Relaxed surfaces of MgB4 (Pnma)

Miller indices refer to the conventional cell with roughly a = 5.4 Å, b = 4.3 Å, c = 7.3 Å. A slab's termination, or an adsorbate's site, needn't be the most stable one. Unless it was free, the lattice is the bulk crystal's, which may come from another functional.

A (100) slab (32 B and 8 Mg atoms), relaxed in LDA with the first 16 atoms held:
40
Lattice="4.344 0 0 0 7.3081 0 0 0 24.6905" pbc="T T F"
B 0.251 4.108 10.358
B 1.921 4.108 10.358
B 1.086 1.113 10.83
B 3.258 4.767 11.151
B 2.423 0.454 11.623
B 4.093 0.454 11.623
Mg 3.258 2.64 12.112
B 3.258 6.23 12.071
B 1.086 1.078 12.619
Mg 1.086 4.669 12.578
B 0.251 6.854 13.067
B 1.921 6.854 13.067
B 1.086 2.541 13.539
B 3.258 6.195 13.86
B 2.423 3.2 14.332
B 4.093 3.2 14.332
Mg 1.086 4.537 7.592
B 0.3 6.643 7.699
B 1.872 6.643 7.699
B 1.086 0.761 7.767
B 3.258 5.921 8.113
B 1.086 2.37 8.247
Mg 3.258 0.977 8.792
B 2.428 3.113 8.996
B 4.088 3.113 8.996
B 3.258 4.663 9.324
B 1.086 2.575 10.005
Mg 1.086 6.327 10.033
Mg 3.258 0.981 14.658
B 3.258 4.733 14.685
B 1.086 2.645 15.367
B 0.256 4.195 15.695
B 1.916 4.195 15.695
Mg 1.086 6.331 15.898
B 3.258 4.938 16.444
B 1.086 1.387 16.577
B 3.258 6.547 16.924
B 2.472 0.665 16.992
B 4.044 0.665 16.992
Mg 3.258 2.771 17.099

A (210) slab (80 B and 20 Mg atoms), relaxed in LDA:
100
Lattice="7.3081 0 0 0 10.239 0 0 0 24.4744" pbc="T T F"
B 0.345 1.166 7.343
B 6.738 3.765 7.346
B 3.309 6.286 7.343
B 4.224 8.884 7.346
Mg 2.564 1.991 7.36
B 6.256 2.222 7.374
B 2.364 5.096 7.379
Mg 1.09 7.11 7.36
B 4.706 7.342 7.374
B 1.29 10.215 7.379
B 4.136 0.14 8.01
B 4.75 1.707 8.023
B 1.017 4.292 7.954
Mg 4.643 4.409 7.952
B 6.826 5.259 8.01
B 6.212 6.827 8.023
B 2.637 9.411 7.954
Mg 6.319 9.529 7.952
B 0.356 2.658 8.226
B 3.298 7.778 8.226
B 4.115 2.44 9.446
B 6.848 7.559 9.446
B 1.14 3.395 9.532
B 0.491 4.953 9.517
B 2.514 8.515 9.532
B 3.163 10.073 9.517
B 4.705 0.78 9.589
B 6.257 5.899 9.589
Mg 0.977 0.815 9.71
Mg 2.677 5.935 9.71
B 2.599 2.926 10.279
Mg 6.281 2.923 10.281
B 4.13 3.852 10.342
B 1.055 8.045 10.279
Mg 4.681 8.042 10.281
B 6.832 8.972 10.342
B 6.153 0.28 10.395
B 3.193 1.256 10.4
B 4.809 5.399 10.395
B 0.461 6.375 10.4
B 6.84 1.006 11.761
B 2.543 1.964 11.785
B 3.209 3.516 11.83
B 4.122 6.125 11.761
B 1.111 7.083 11.785
B 0.445 8.636 11.83
Mg 1.011 4.471 11.873
B 4.741 4.46 11.914
Mg 2.643 9.59 11.873
B 6.221 9.58 11.914
B 1.087 1.478 12.56
Mg 4.665 1.468 12.602
B 6.863 2.423 12.644
B 2.567 6.598 12.56
Mg 6.297 6.587 12.602
B 4.099 7.542 12.644
B 6.197 3.975 12.689
B 3.186 4.933 12.713
B 4.765 9.094 12.689
B 0.468 10.052 12.713
B 1.155 0.539 14.079
B 0.476 2.086 14.132
B 6.847 4.683 14.074
B 2.499 5.659 14.079
B 3.178 7.206 14.132
B 4.115 9.802 14.074
Mg 2.627 3.016 14.194
B 6.253 3.013 14.195
Mg 1.027 8.135 14.194
B 4.709 8.132 14.195
Mg 6.331 0.004 14.764
Mg 4.631 5.124 14.764
B 2.603 0.039 14.886
B 4.794 2.543 14.943
B 1.051 5.159 14.886
B 6.168 7.663 14.943
B 4.145 0.985 14.958
B 0.461 3.499 15.028
B 6.817 6.105 14.958
B 3.193 8.618 15.028
B 4.01 3.28 16.248
B 6.952 8.4 16.248
B 3.172 0.679 16.464
Mg 0.989 1.529 16.523
B 4.671 1.647 16.52
B 1.096 4.231 16.451
B 0.482 5.799 16.464
Mg 2.665 6.649 16.523
B 6.291 6.766 16.52
B 2.558 9.351 16.451
B 6.018 0.843 17.096
B 3.084 2.174 17.129
B 2.602 3.716 17.101
Mg 6.218 3.948 17.115
B 3.999 4.772 17.131
B 4.945 5.962 17.096
B 0.57 7.294 17.129
B 1.052 8.836 17.101
Mg 4.744 9.067 17.115
B 6.963 9.892 17.131

A (101) slab (48 B and 12 Mg atoms), relaxed in LDA:
60
Lattice="4.344 0 0 0 9.0974 0 0 0 26.7844" pbc="T T F"
Mg 1.086 4.604 7.292
Mg 3.258 0.377 7.478
B 1.086 6.96 7.516
B 3.258 3.611 8.156
B 2.451 7.351 8.22
B 4.065 7.351 8.22
B 1.086 1.078 8.357
B 1.086 8.432 8.618
B 2.421 2.097 8.686
B 4.095 2.097 8.686
B 0.247 3.671 9.325
B 1.925 3.671 9.325
B 3.258 6.41 9.496
B 3.258 4.675 9.591
B 1.086 2.147 9.857
B 0.251 7.542 9.929
B 1.921 7.542 9.929
Mg 3.258 0.701 10.465
Mg 1.086 5.435 10.696
B 3.258 7.501 10.943
B 1.086 1.565 11.501
Mg 3.258 3.594 11.645
Mg 1.086 8.392 12.022
B 2.421 1.535 12.547
B 4.095 1.535 12.547
B 3.258 6.87 12.543
B 1.086 4.371 12.812
B 1.086 2.642 12.942
B 2.422 5.372 13.071
B 4.094 5.372 13.071
B 0.25 6.952 13.713
B 1.922 6.952 13.713
B 3.258 0.585 13.842
B 3.258 7.953 13.972
B 0.249 1.692 14.237
B 1.923 1.692 14.237
B 1.086 5.454 14.241
Mg 3.258 3.933 14.763
Mg 1.086 8.73 15.139
B 3.258 1.661 15.283
B 1.086 4.823 15.842
Mg 3.258 6.889 16.088
Mg 1.086 2.526 16.32
B 3.258 1.08 16.927
B 2.423 4.782 16.855
B 4.093 4.782 16.855
B 1.086 7.649 17.194
B 1.086 5.914 17.289
B 2.419 8.653 17.46
B 4.097 8.653 17.46
B 0.249 1.13 18.099
B 1.923 1.13 18.099
B 3.258 3.893 18.167
B 3.258 2.149 18.427
B 0.279 4.974 18.565
B 1.893 4.974 18.565
B 1.086 8.713 18.629
Mg 1.086 2.849 19.307
B 3.258 5.364 19.268
Mg 3.258 7.721 19.492

A (001) slab (32 B and 8 Mg atoms), relaxed in LDA:
40
Lattice="4.344 0 0 0 5.418 0 0 0 28.0275" pbc="T T F"
B 2.457 4.641 7.404
B 4.059 4.641 7.404
Mg 3.258 2.451 7.571
B 1.086 3.768 7.701
B 1.086 0.075 7.947
B 1.086 1.185 9.254
B 1.086 2.94 9.263
Mg 3.258 5.258 9.423
B 2.429 2.008 9.888
B 4.087 2.008 9.888
B 0.25 3.425 10.804
B 1.922 3.425 10.804
Mg 1.086 0.223 11.376
B 3.258 2.437 11.437
B 3.258 4.218 11.482
B 3.258 1.516 12.899
B 3.258 5.14 12.938
Mg 1.086 2.94 12.992
B 0.251 0.72 13.556
B 1.921 0.72 13.556
B 2.423 4.698 14.471
B 4.093 4.698 14.471
Mg 3.258 2.478 15.036
B 1.086 0.278 15.09
B 1.086 3.902 15.128
B 1.086 1.2 16.546
B 1.086 2.981 16.59
Mg 3.258 5.195 16.651
B 2.422 1.993 17.224
B 4.094 1.993 17.224
B 0.257 3.41 18.139
B 1.915 3.41 18.139
Mg 1.086 0.16 18.604
B 3.258 2.478 18.765
B 3.258 4.233 18.774
B 3.258 5.343 20.08
B 3.258 1.65 20.327
Mg 1.086 2.967 20.456
B 0.285 0.777 20.623
B 1.887 0.777 20.623
